Relaxed structures from a DFT study of the gas-phase ligand exchange CrO2Cl2 + BH3 → CrH(O)2Cl + BH2Cl

They can include metastable forms and fragments. Learned potentials proposed many of the starting structures.

An intermediate (1 B, 2 Cl, 1 Cr, 3 H and 2 O atoms, singlet), relaxed in ωB97X-D3(BJ):
9
pbc="F F F"
Cr 0.945 0.455 -0.057
Cl -1.259 1.154 -0.007
Cl 1.438 2.573 -0.193
O 1.589 -0.148 -1.309
O 1.697 -0.008 1.195
B -1.247 -0.722 0.08
H 0.044 -0.982 0.073
H -1.63 -1.21 -0.94
H -1.578 -1.113 1.159
